Relaxed structures from a DFT study of the reaction SiH2Br2(g) → SiH2Br* + Br* (dissociative adsorption; the two halves go to the two atoms of one dimer) at whichever two nearby dimer atoms give the lowest path (bare Si and bare Si) on clean Si(001)-2×1

They can include metastable forms and reference structures, such as a clean host or a free molecule. Learned potentials proposed many of the starting structures, and made any amorphous part.

A slab (Br2H34Si113), relaxed in r2SCAN+rVV10 with the first 64 atoms held:
149
Lattice="15.3748 0 0 0 15.3748 0 0 0 27.5" pbc="T T F"
H 1.922 0.789 6
H 5.766 0.789 6
H 9.609 0.789 6
H 13.453 0.789 6
H 1.922 3.055 6
H 5.766 3.055 6
H 9.609 3.055 6
H 13.453 3.055 6
H 1.922 4.633 6
H 5.766 4.633 6
H 9.609 4.633 6
H 13.453 4.633 6
H 1.922 6.899 6
H 5.766 6.899 6
H 9.609 6.899 6
H 13.453 6.899 6
H 1.922 8.476 6
H 5.766 8.476 6
H 9.609 8.476 6
H 13.453 8.476 6
H 1.922 10.742 6
H 5.766 10.742 6
H 9.609 10.742 6
H 13.453 10.742 6
H 1.922 12.32 6
H 5.766 12.32 6
H 9.609 12.32 6
H 13.453 12.32 6
H 1.922 14.586 6
H 5.766 14.586 6
H 9.609 14.586 6
H 13.453 14.586 6
Si 1.922 1.922 6.968
Si 5.766 1.922 6.968
Si 9.609 1.922 6.968
Si 13.453 1.922 6.968
Si 1.922 5.766 6.968
Si 5.766 5.766 6.968
Si 9.609 5.766 6.968
Si 13.453 5.766 6.968
Si 1.922 9.609 6.968
Si 5.766 9.609 6.968
Si 9.609 9.609 6.968
Si 13.453 9.609 6.968
Si 1.922 13.453 6.968
Si 5.766 13.453 6.968
Si 9.609 13.453 6.968
Si 13.453 13.453 6.968
Si 0 1.922 8.327
Si 3.844 1.922 8.327
Si 7.687 1.922 8.327
Si 11.531 1.922 8.327
Si 0 5.766 8.327
Si 3.844 5.766 8.327
Si 7.687 5.766 8.327
Si 11.531 5.766 8.327
Si 0 9.609 8.327
Si 3.844 9.609 8.327
Si 7.687 9.609 8.327
Si 11.531 9.609 8.327
Si 0 13.453 8.327
Si 3.844 13.453 8.327
Si 7.687 13.453 8.327
Si 11.531 13.453 8.327
Si 3.861 0 9.686
Si 7.627 -0.001 9.684
Si 11.544 0 9.686
Si 15.308 0 9.682
Si 3.909 3.844 9.682
Si 7.67 3.844 9.685
Si 11.594 3.844 9.681
Si 15.358 3.844 9.684
Si 3.862 7.687 9.687
Si 7.627 7.687 9.684
Si 11.547 7.686 9.684
Si 15.309 7.688 9.682
Si 3.91 11.531 9.681
Si 7.673 11.531 9.685
Si 11.595 11.531 9.679
Si 15.357 11.531 9.683
Si 1.888 0.002 10.939
Si 1.954 3.845 10.939
Si 9.638 3.844 10.939
Si 1.889 7.688 10.94
Si 9.583 7.686 10.944
Si 1.954 11.531 10.935
Si 9.643 11.53 10.938
Si 9.579 15.368 10.949
Si 5.739 0.002 11.143
Si 5.795 3.846 11.144
Si 13.481 3.845 11.139
Si 5.74 7.687 11.143
Si 13.422 7.69 11.142
Si 5.795 11.531 11.14
Si 13.48 11.531 11.139
Si 13.421 15.372 11.142
Si 1.921 1.923 12.267
Si 9.611 1.923 12.265
Si 1.92 5.766 12.268
Si 9.609 5.763 12.27
Si 1.921 9.612 12.266
Si 9.616 9.609 12.262
Si 9.611 13.446 12.273
Si 1.915 13.452 12.262
Si 13.448 1.922 12.546
Si 13.448 5.766 12.547
Si 5.774 9.61 12.549
Si 5.77 13.453 12.549
Si 5.767 1.924 12.553
Si 5.768 5.766 12.556
Si 13.443 9.613 12.55
Si 13.44 13.449 12.551
Si 0.101 1.815 13.798
Si 7.798 1.824 13.801
Si 3.736 2.03 13.805
Si 11.423 2.031 13.8
Si 3.735 5.657 13.805
Si 11.423 5.66 13.804
Si 0.1 5.874 13.8
Si 7.796 5.879 13.812
Si 0.101 9.503 13.799
Si 7.816 9.519 13.775
Si 3.743 9.709 13.796
Si 11.419 9.735 13.811
Si 3.734 13.347 13.789
Si 11.419 13.324 13.816
Si 7.805 13.549 13.791
Si 0.098 13.555 13.798
Si 2.848 -0.001 14.531
Si 0.98 3.844 14.537
Si 8.689 3.851 14.542
Si 2.845 7.685 14.534
Si 10.548 7.699 14.527
Si 0.981 11.529 14.542
Si 10.554 15.365 14.524
Si 8.604 11.534 14.692
Si 8.326 7.709 15.243
Si 3.219 11.528 15.245
Si 8.333 15.373 15.232
Si 3.204 3.844 15.263
Si 10.913 3.844 15.266
Si 0.62 7.689 15.259
Si 10.917 11.529 15.318
Si 0.624 15.372 15.252
H 5.689 13.647 16.227
Br 7.379 11.287 17.121
Si 5.945 13.001 17.527
H 4.782 12.364 18.161
Br 6.869 14.402 18.934

A slab (Br2H34Si113), relaxed in r2SCAN+rVV10 with the first 64 atoms held:
149
Lattice="15.3748 0 0 0 15.3748 0 0 0 27.5" pbc="T T F"
H 1.922 0.789 6
H 5.766 0.789 6
H 9.609 0.789 6
H 13.453 0.789 6
H 1.922 3.055 6
H 5.766 3.055 6
H 9.609 3.055 6
H 13.453 3.055 6
H 1.922 4.633 6
H 5.766 4.633 6
H 9.609 4.633 6
H 13.453 4.633 6
H 1.922 6.899 6
H 5.766 6.899 6
H 9.609 6.899 6
H 13.453 6.899 6
H 1.922 8.476 6
H 5.766 8.476 6
H 9.609 8.476 6
H 13.453 8.476 6
H 1.922 10.742 6
H 5.766 10.742 6
H 9.609 10.742 6
H 13.453 10.742 6
H 1.922 12.32 6
H 5.766 12.32 6
H 9.609 12.32 6
H 13.453 12.32 6
H 1.922 14.586 6
H 5.766 14.586 6
H 9.609 14.586 6
H 13.453 14.586 6
Si 1.922 1.922 6.968
Si 5.766 1.922 6.968
Si 9.609 1.922 6.968
Si 13.453 1.922 6.968
Si 1.922 5.766 6.968
Si 5.766 5.766 6.968
Si 9.609 5.766 6.968
Si 13.453 5.766 6.968
Si 1.922 9.609 6.968
Si 5.766 9.609 6.968
Si 9.609 9.609 6.968
Si 13.453 9.609 6.968
Si 1.922 13.453 6.968
Si 5.766 13.453 6.968
Si 9.609 13.453 6.968
Si 13.453 13.453 6.968
Si 0 1.922 8.327
Si 3.844 1.922 8.327
Si 7.687 1.922 8.327
Si 11.531 1.922 8.327
Si 0 5.766 8.327
Si 3.844 5.766 8.327
Si 7.687 5.766 8.327
Si 11.531 5.766 8.327
Si 0 9.609 8.327
Si 3.844 9.609 8.327
Si 7.687 9.609 8.327
Si 11.531 9.609 8.327
Si 0 13.453 8.327
Si 3.844 13.453 8.327
Si 7.687 13.453 8.327
Si 11.531 13.453 8.327
Si 3.864 0.001 9.691
Si 7.629 0.001 9.685
Si 11.547 -0.001 9.687
Si 15.312 0.001 9.683
Si 3.901 3.842 9.676
Si 7.669 3.84 9.677
Si 11.59 3.844 9.683
Si 15.347 3.844 9.685
Si 3.861 7.688 9.686
Si 7.644 7.687 9.684
Si 11.56 7.687 9.682
Si 15.31 7.687 9.683
Si 3.903 11.533 9.68
Si 7.669 11.534 9.681
Si 11.585 11.53 9.688
Si 15.349 11.53 9.688
Si 1.891 0.002 10.945
Si 1.946 3.84 10.931
Si 9.63 3.833 10.936
Si 1.89 7.69 10.942
Si 9.6 7.682 10.947
Si 1.949 11.532 10.938
Si 9.625 11.534 10.949
Si 9.582 15.372 10.948
Si 5.745 0.001 11.148
Si 13.426 0.003 11.142
Si 5.79 3.833 11.125
Si 13.473 3.851 11.15
Si 5.751 7.69 11.129
Si 13.432 7.685 11.149
Si 5.792 11.542 11.134
Si 13.472 11.524 11.152
Si 1.926 1.928 12.27
Si 9.621 1.917 12.269
Si 1.913 5.759 12.256
Si 9.681 5.751 12.257
Si 1.922 9.613 12.27
Si 9.669 9.607 12.268
Si 1.924 13.452 12.268
Si 9.611 13.454 12.281
Si 5.753 5.76 12.518
Si 5.753 9.615 12.53
Si 13.454 13.456 12.548
Si 5.777 1.928 12.557
Si 13.447 1.925 12.551
Si 13.426 5.767 12.567
Si 13.434 9.604 12.566
Si 5.774 13.453 12.56
Si 7.802 5.753 13.734
Si 0.104 1.818 13.803
Si 7.819 1.827 13.791
Si 3.746 2.033 13.804
Si 11.427 2.052 13.817
Si 3.73 5.65 13.78
Si 11.403 5.742 13.839
Si 0.098 5.866 13.794
Si 0.101 9.503 13.801
Si 7.788 9.62 13.77
Si 11.41 9.608 13.833
Si 3.74 9.726 13.804
Si 3.74 13.346 13.803
Si 11.433 13.363 13.808
Si 0.107 13.556 13.802
Si 7.798 13.581 13.829
Si 2.857 0.003 14.534
Si 10.551 0.021 14.536
Si 0.985 3.844 14.545
Si 2.865 7.688 14.521
Si 0.989 11.527 14.542
Si 8.765 11.588 14.543
Si 8.829 7.685 14.563
Si 8.723 3.808 14.65
Si 0.648 7.682 15.239
Si 11.034 7.68 15.193
Si 10.969 11.508 15.222
Si 0.634 0 15.255
Si 8.325 0.028 15.263
Si 3.224 3.848 15.264
Si 10.986 3.877 15.292
Si 3.217 11.536 15.268
H 5.656 5.874 15.787
Br 7.282 3.713 17.163
Si 6.141 5.641 17.157
Br 7.494 7.312 17.673
H 5.094 5.519 18.183

A slab (Br2H34Si113), relaxed in r2SCAN+rVV10 with the first 64 atoms held:
149
Lattice="15.3748 0 0 0 15.3748 0 0 0 27.5" pbc="T T F"
H 1.922 0.789 6
H 5.766 0.789 6
H 9.609 0.789 6
H 13.453 0.789 6
H 1.922 3.055 6
H 5.766 3.055 6
H 9.609 3.055 6
H 13.453 3.055 6
H 1.922 4.633 6
H 5.766 4.633 6
H 9.609 4.633 6
H 13.453 4.633 6
H 1.922 6.899 6
H 5.766 6.899 6
H 9.609 6.899 6
H 13.453 6.899 6
H 1.922 8.476 6
H 5.766 8.476 6
H 9.609 8.476 6
H 13.453 8.476 6
H 1.922 10.742 6
H 5.766 10.742 6
H 9.609 10.742 6
H 13.453 10.742 6
H 1.922 12.32 6
H 5.766 12.32 6
H 9.609 12.32 6
H 13.453 12.32 6
H 1.922 14.586 6
H 5.766 14.586 6
H 9.609 14.586 6
H 13.453 14.586 6
Si 1.922 1.922 6.968
Si 5.766 1.922 6.968
Si 9.609 1.922 6.968
Si 13.453 1.922 6.968
Si 1.922 5.766 6.968
Si 5.766 5.766 6.968
Si 9.609 5.766 6.968
Si 13.453 5.766 6.968
Si 1.922 9.609 6.968
Si 5.766 9.609 6.968
Si 9.609 9.609 6.968
Si 13.453 9.609 6.968
Si 1.922 13.453 6.968
Si 5.766 13.453 6.968
Si 9.609 13.453 6.968
Si 13.453 13.453 6.968
Si 0 1.922 8.327
Si 3.844 1.922 8.327
Si 7.687 1.922 8.327
Si 11.531 1.922 8.327
Si 0 5.766 8.327
Si 3.844 5.766 8.327
Si 7.687 5.766 8.327
Si 11.531 5.766 8.327
Si 0 9.609 8.327
Si 3.844 9.609 8.327
Si 7.687 9.609 8.327
Si 11.531 9.609 8.327
Si 0 13.453 8.327
Si 3.844 13.453 8.327
Si 7.687 13.453 8.327
Si 11.531 13.453 8.327
Si 3.858 0 9.684
Si 7.622 0 9.68
Si 11.548 0 9.685
Si 15.309 0 9.683
Si 3.909 3.844 9.681
Si 7.673 3.843 9.684
Si 11.594 3.844 9.685
Si 15.358 3.843 9.686
Si 3.859 7.687 9.685
Si 7.623 7.688 9.68
Si 11.548 7.687 9.685
Si 15.311 7.688 9.682
Si 3.909 11.531 9.681
Si 7.674 11.531 9.684
Si 11.594 11.531 9.685
Si 15.358 11.532 9.686
Si 1.889 0 10.942
Si 9.577 -0.001 10.936
Si 1.954 3.843 10.939
Si 9.639 3.844 10.944
Si 1.89 7.687 10.942
Si 9.578 7.688 10.939
Si 1.954 11.532 10.938
Si 9.64 11.53 10.946
Si 5.735 0 11.137
Si 13.424 0 11.145
Si 5.797 3.844 11.138
Si 13.481 3.843 11.145
Si 5.737 7.687 11.138
Si 13.426 7.688 11.143
Si 5.797 11.53 11.139
Si 13.481 11.532 11.146
Si 1.922 1.923 12.267
Si 9.605 1.918 12.265
Si 1.925 5.764 12.268
Si 9.606 5.766 12.265
Si 1.925 9.611 12.267
Si 9.608 9.607 12.269
Si 1.922 13.452 12.268
Si 9.605 13.456 12.266
Si 5.765 1.922 12.544
Si 5.774 5.766 12.545
Si 5.775 9.608 12.546
Si 5.765 13.452 12.544
Si 13.452 1.921 12.557
Si 13.454 5.766 12.553
Si 13.454 9.609 12.555
Si 13.452 13.454 12.557
Si 0.11 1.816 13.808
Si 7.789 1.809 13.798
Si 3.741 2.033 13.799
Si 11.418 2.026 13.805
Si 3.747 5.653 13.796
Si 11.415 5.665 13.786
Si 0.108 5.87 13.806
Si 7.796 5.886 13.806
Si 0.11 9.506 13.805
Si 7.797 9.487 13.808
Si 3.747 9.723 13.795
Si 11.417 9.712 13.793
Si 3.741 13.343 13.8
Si 11.418 13.352 13.805
Si 0.109 13.559 13.809
Si 7.788 13.563 13.798
Si 2.868 0 14.535
Si 10.521 0.001 14.541
Si 0.997 3.844 14.541
Si 8.663 3.846 14.519
Si 2.875 7.688 14.52
Si 0.998 11.531 14.542
Si 8.664 11.526 14.521
Si 10.579 7.687 14.625
Si 10.88 3.851 15.238
Si 0.659 7.688 15.243
Si 10.881 11.529 15.242
Si 0.646 0 15.261
Si 8.296 -0.001 15.268
Si 3.224 3.846 15.263
Si 8.297 7.685 15.304
Si 3.226 11.529 15.264
H 11.465 7.655 16.318
Br 13.464 5.841 17.629
Si 12.233 7.65 17.636
Br 13.413 9.492 17.664
H 11.272 7.624 18.751

A slab (Br2H34Si113), relaxed in r2SCAN+rVV10 with the first 64 atoms held:
149
Lattice="15.3748 0 0 0 15.3748 0 0 0 27.5" pbc="T T F"
H 1.922 0.789 6
H 5.766 0.789 6
H 9.609 0.789 6
H 13.453 0.789 6
H 1.922 3.055 6
H 5.766 3.055 6
H 9.609 3.055 6
H 13.453 3.055 6
H 1.922 4.633 6
H 5.766 4.633 6
H 9.609 4.633 6
H 13.453 4.633 6
H 1.922 6.899 6
H 5.766 6.899 6
H 9.609 6.899 6
H 13.453 6.899 6
H 1.922 8.476 6
H 5.766 8.476 6
H 9.609 8.476 6
H 13.453 8.476 6
H 1.922 10.742 6
H 5.766 10.742 6
H 9.609 10.742 6
H 13.453 10.742 6
H 1.922 12.32 6
H 5.766 12.32 6
H 9.609 12.32 6
H 13.453 12.32 6
H 1.922 14.586 6
H 5.766 14.586 6
H 9.609 14.586 6
H 13.453 14.586 6
Si 1.922 1.922 6.968
Si 5.766 1.922 6.968
Si 9.609 1.922 6.968
Si 13.453 1.922 6.968
Si 1.922 5.766 6.968
Si 5.766 5.766 6.968
Si 9.609 5.766 6.968
Si 13.453 5.766 6.968
Si 1.922 9.609 6.968
Si 5.766 9.609 6.968
Si 9.609 9.609 6.968
Si 13.453 9.609 6.968
Si 1.922 13.453 6.968
Si 5.766 13.453 6.968
Si 9.609 13.453 6.968
Si 13.453 13.453 6.968
Si 0 1.922 8.327
Si 3.844 1.922 8.327
Si 7.687 1.922 8.327
Si 11.531 1.922 8.327
Si 0 5.766 8.327
Si 3.844 5.766 8.327
Si 7.687 5.766 8.327
Si 11.531 5.766 8.327
Si 0 9.609 8.327
Si 3.844 9.609 8.327
Si 7.687 9.609 8.327
Si 11.531 9.609 8.327
Si 0 13.453 8.327
Si 3.844 13.453 8.327
Si 7.687 13.453 8.327
Si 11.531 13.453 8.327
Si 7.634 -0.001 9.689
Si 11.55 0.003 9.684
Si 15.319 0.002 9.68
Si 3.901 3.842 9.678
Si 7.671 3.842 9.688
Si 11.587 3.845 9.689
Si 15.352 3.843 9.689
Si 3.865 7.689 9.688
Si 7.628 7.687 9.678
Si 11.563 7.685 9.672
Si 15.321 7.686 9.677
Si 3.901 11.532 9.681
Si 7.655 11.533 9.681
Si 11.574 11.53 9.688
Si 15.357 11.532 9.686
Si 3.872 15.373 9.691
Si 1.897 -0.001 10.94
Si 1.949 3.844 10.941
Si 1.895 7.688 10.943
Si 9.596 7.679 10.913
Si 1.95 11.53 10.946
Si 9.611 11.527 10.947
Si 9.592 0.002 10.952
Si 9.634 3.845 10.958
Si 13.43 0.011 11.134
Si 5.786 3.835 11.132
Si 5.746 7.697 11.145
Si 13.438 7.679 11.131
Si 5.78 11.537 11.143
Si 13.47 11.534 11.131
Si 13.473 3.847 11.151
Si 5.75 15.364 11.158
Si 9.566 9.587 12.236
Si 1.922 1.921 12.266
Si 9.607 1.923 12.294
Si 1.92 5.765 12.269
Si 9.641 5.782 12.254
Si 1.918 9.607 12.274
Si 9.552 13.449 12.274
Si 1.924 13.455 12.271
Si 5.745 5.759 12.526
Si 13.471 9.608 12.524
Si 13.473 13.46 12.53
Si 5.764 1.922 12.556
Si 13.452 1.921 12.561
Si 13.448 5.77 12.56
Si 5.767 9.62 12.556
Si 5.786 13.444 12.578
Si 7.788 5.794 13.737
Si 11.415 9.568 13.705
Si 0.11 1.814 13.805
Si 7.783 1.806 13.83
Si 3.734 2.028 13.805
Si 11.431 2.036 13.836
Si 3.733 5.658 13.805
Si 11.407 5.716 13.796
Si 0.105 5.875 13.805
Si 0.101 9.498 13.811
Si 3.737 9.721 13.807
Si 7.807 9.677 13.789
Si 3.741 13.344 13.805
Si 7.818 13.446 13.846
Si 11.442 13.461 13.773
Si 0.11 13.565 13.806
Si 0.991 3.846 14.538
Si 8.717 3.814 14.547
Si 2.857 7.692 14.542
Si 0.978 11.53 14.543
Si 2.854 15.371 14.541
Si 10.454 0.047 14.554
Si 10.437 11.506 14.554
Si 8.413 7.713 14.952
Si 10.822 7.682 14.969
Si 10.93 3.881 15.246
Si 8.232 11.532 15.219
Si 8.249 15.335 15.248
Si 0.628 0.002 15.269
Si 3.215 3.843 15.264
Si 0.631 7.685 15.269
Si 3.202 11.534 15.263
Br 7.569 7.651 17.035
Si 11.816 7.946 17.077
H 13.028 7.1 17.201
Br 12.534 10.075 17.228
H 10.909 7.72 18.224

A slab (Br2H34Si113), relaxed in r2SCAN+rVV10 with the first 64 atoms held:
149
Lattice="15.3748 0 0 0 15.3748 0 0 0 27.5" pbc="T T F"
H 1.922 0.789 6
H 5.766 0.789 6
H 9.609 0.789 6
H 13.453 0.789 6
H 1.922 3.055 6
H 5.766 3.055 6
H 9.609 3.055 6
H 13.453 3.055 6
H 1.922 4.633 6
H 5.766 4.633 6
H 9.609 4.633 6
H 13.453 4.633 6
H 1.922 6.899 6
H 5.766 6.899 6
H 9.609 6.899 6
H 13.453 6.899 6
H 1.922 8.476 6
H 5.766 8.476 6
H 9.609 8.476 6
H 13.453 8.476 6
H 1.922 10.742 6
H 5.766 10.742 6
H 9.609 10.742 6
H 13.453 10.742 6
H 1.922 12.32 6
H 5.766 12.32 6
H 9.609 12.32 6
H 13.453 12.32 6
H 1.922 14.586 6
H 5.766 14.586 6
H 9.609 14.586 6
H 13.453 14.586 6
Si 1.922 1.922 6.968
Si 5.766 1.922 6.968
Si 9.609 1.922 6.968
Si 13.453 1.922 6.968
Si 1.922 5.766 6.968
Si 5.766 5.766 6.968
Si 9.609 5.766 6.968
Si 13.453 5.766 6.968
Si 1.922 9.609 6.968
Si 5.766 9.609 6.968
Si 9.609 9.609 6.968
Si 13.453 9.609 6.968
Si 1.922 13.453 6.968
Si 5.766 13.453 6.968
Si 9.609 13.453 6.968
Si 13.453 13.453 6.968
Si 0 1.922 8.327
Si 3.844 1.922 8.327
Si 7.687 1.922 8.327
Si 11.531 1.922 8.327
Si 0 5.766 8.327
Si 3.844 5.766 8.327
Si 7.687 5.766 8.327
Si 11.531 5.766 8.327
Si 0 9.609 8.327
Si 3.844 9.609 8.327
Si 7.687 9.609 8.327
Si 11.531 9.609 8.327
Si 0 13.453 8.327
Si 3.844 13.453 8.327
Si 7.687 13.453 8.327
Si 11.531 13.453 8.327
Si 3.86 0 9.686
Si 7.623 0 9.682
Si 11.547 0 9.689
Si 15.31 0 9.684
Si 3.902 3.842 9.679
Si 7.673 3.843 9.685
Si 11.592 3.844 9.688
Si 15.355 3.842 9.685
Si 3.857 7.687 9.684
Si 7.629 7.687 9.678
Si 11.56 7.687 9.681
Si 15.312 7.687 9.682
Si 3.902 11.533 9.679
Si 7.673 11.532 9.685
Si 11.592 11.53 9.688
Si 15.355 11.533 9.685
Si 1.891 -0.001 10.942
Si 9.575 0 10.944
Si 1.949 3.841 10.939
Si 1.89 7.687 10.942
Si 9.589 7.688 10.927
Si 1.949 11.533 10.939
Si 9.636 3.847 10.954
Si 9.636 11.529 10.953
Si 5.739 0 11.143
Si 13.425 0 11.147
Si 5.79 3.837 11.13
Si 13.482 3.844 11.147
Si 5.741 7.687 11.13
Si 13.432 7.687 11.146
Si 5.79 11.538 11.131
Si 13.482 11.531 11.147
Si 1.925 1.921 12.267
Si 9.609 1.92 12.278
Si 1.924 5.761 12.265
Si 9.642 5.778 12.259
Si 1.924 9.612 12.264
Si 9.642 9.598 12.259
Si 1.925 13.453 12.268
Si 9.61 13.456 12.278
Si 5.747 5.761 12.528
Si 5.746 9.614 12.528
Si 5.766 1.923 12.552
Si 13.457 1.921 12.558
Si 13.46 5.763 12.556
Si 13.46 9.611 12.557
Si 5.766 13.451 12.551
Si 13.457 13.454 12.557
Si 7.786 5.796 13.747
Si 7.786 9.579 13.747
Si 0.115 1.815 13.808
Si 7.79 1.807 13.815
Si 3.74 2.033 13.804
Si 11.427 2.022 13.813
Si 3.735 5.656 13.795
Si 11.421 5.695 13.791
Si 0.116 5.875 13.808
Si 0.116 9.497 13.808
Si 3.734 9.719 13.795
Si 11.421 9.682 13.791
Si 3.74 13.341 13.805
Si 11.428 13.355 13.814
Si 0.114 13.557 13.808
Si 7.79 13.569 13.815
Si 2.866 0 14.539
Si 1.004 3.846 14.539
Si 8.72 3.812 14.542
Si 2.873 7.687 14.542
Si 1.003 11.526 14.539
Si 8.72 11.563 14.541
Si 10.529 0.001 14.554
Si 10.873 7.688 14.927
Si 8.469 7.688 14.973
Si 10.931 3.861 15.24
Si 10.931 11.515 15.24
Si 0.643 -0.001 15.262
Si 8.3 0 15.279
Si 3.23 3.848 15.267
Si 0.644 7.686 15.275
Si 3.229 11.526 15.268
Br 5.386 7.685 17.027
Si 7.634 7.687 17.146
Br 11.604 7.689 17.06
H 8.017 6.469 17.898
H 8.015 8.905 17.898

A slab (Br2H34Si113), relaxed in r2SCAN+rVV10 with the first 64 atoms held:
149
Lattice="15.3748 0 0 0 15.3748 0 0 0 27.5" pbc="T T F"
H 1.922 0.789 6
H 5.766 0.789 6
H 9.609 0.789 6
H 13.453 0.789 6
H 1.922 3.055 6
H 5.766 3.055 6
H 9.609 3.055 6
H 13.453 3.055 6
H 1.922 4.633 6
H 5.766 4.633 6
H 9.609 4.633 6
H 13.453 4.633 6
H 1.922 6.899 6
H 5.766 6.899 6
H 9.609 6.899 6
H 13.453 6.899 6
H 1.922 8.476 6
H 5.766 8.476 6
H 9.609 8.476 6
H 13.453 8.476 6
H 1.922 10.742 6
H 5.766 10.742 6
H 9.609 10.742 6
H 13.453 10.742 6
H 1.922 12.32 6
H 5.766 12.32 6
H 9.609 12.32 6
H 13.453 12.32 6
H 1.922 14.586 6
H 5.766 14.586 6
H 9.609 14.586 6
H 13.453 14.586 6
Si 1.922 1.922 6.968
Si 5.766 1.922 6.968
Si 9.609 1.922 6.968
Si 13.453 1.922 6.968
Si 1.922 5.766 6.968
Si 5.766 5.766 6.968
Si 9.609 5.766 6.968
Si 13.453 5.766 6.968
Si 1.922 9.609 6.968
Si 5.766 9.609 6.968
Si 9.609 9.609 6.968
Si 13.453 9.609 6.968
Si 1.922 13.453 6.968
Si 5.766 13.453 6.968
Si 9.609 13.453 6.968
Si 13.453 13.453 6.968
Si 0 1.922 8.327
Si 3.844 1.922 8.327
Si 7.687 1.922 8.327
Si 11.531 1.922 8.327
Si 0 5.766 8.327
Si 3.844 5.766 8.327
Si 7.687 5.766 8.327
Si 11.531 5.766 8.327
Si 0 9.609 8.327
Si 3.844 9.609 8.327
Si 7.687 9.609 8.327
Si 11.531 9.609 8.327
Si 0 13.453 8.327
Si 3.844 13.453 8.327
Si 7.687 13.453 8.327
Si 11.531 13.453 8.327
Si 3.859 0 9.686
Si 7.622 0.001 9.682
Si 11.545 0.001 9.688
Si 15.31 0 9.683
Si 3.904 3.841 9.678
Si 7.672 3.842 9.685
Si 11.59 3.844 9.687
Si 15.356 3.843 9.685
Si 3.857 7.687 9.684
Si 7.629 7.688 9.677
Si 11.563 7.688 9.676
Si 15.315 7.688 9.682
Si 3.902 11.532 9.68
Si 7.673 11.532 9.687
Si 11.589 11.53 9.689
Si 15.355 11.531 9.687
Si 9.573 0.003 10.943
Si 1.952 3.841 10.938
Si 1.892 7.687 10.946
Si 9.593 7.691 10.917
Si 1.95 11.529 10.943
Si 1.889 15.373 10.943
Si 9.634 3.845 10.952
Si 9.634 11.531 10.959
Si 5.736 0.001 11.143
Si 13.424 0 11.144
Si 5.791 3.835 11.132
Si 13.48 3.844 11.145
Si 5.74 7.687 11.131
Si 13.434 7.689 11.144
Si 5.79 11.538 11.133
Si 13.479 11.529 11.148
Si 9.645 5.783 12.244
Si 1.924 1.921 12.267
Si 9.609 1.921 12.281
Si 1.928 5.761 12.268
Si 1.921 9.61 12.276
Si 9.647 9.593 12.257
Si 1.922 13.451 12.27
Si 9.603 13.462 12.279
Si 5.751 5.759 12.528
Si 5.749 9.612 12.531
Si 5.766 1.922 12.555
Si 13.457 1.92 12.555
Si 13.456 5.765 12.551
Si 13.455 9.609 12.56
Si 5.763 13.454 12.553
Si 13.456 13.455 12.555
Si 7.799 5.793 13.736
Si 7.795 9.577 13.741
Si 0.112 1.811 13.807
Si 7.79 1.803 13.821
Si 3.737 2.03 13.805
Si 11.431 2.022 13.814
Si 3.742 5.649 13.804
Si 11.414 5.715 13.778
Si 0.111 5.866 13.801
Si 0.106 9.498 13.815
Si 3.739 9.722 13.808
Si 11.417 9.665 13.795
Si 3.736 13.343 13.807
Si 11.426 13.366 13.808
Si 0.111 13.554 13.808
Si 7.784 13.58 13.815
Si 2.858 -0.001 14.542
Si 0.997 3.84 14.54
Si 8.726 3.808 14.534
Si 2.866 7.684 14.528
Si 0.992 11.524 14.549
Si 8.712 11.571 14.523
Si 10.53 0.006 14.56
Si 8.488 7.684 14.97
Si 10.896 7.686 14.976
Si 10.937 3.873 15.222
Si 10.913 11.519 15.206
Si 8.298 0.002 15.287
Si 3.223 3.84 15.271
Si 0.649 7.678 15.256
Si 3.22 11.533 15.274
Si 0.633 15.371 15.263
Br 7.581 7.674 17.028
Si 11.862 7.601 17.115
H 12.722 6.398 17.228
Br 13.212 9.369 17.373
H 10.883 7.625 18.226
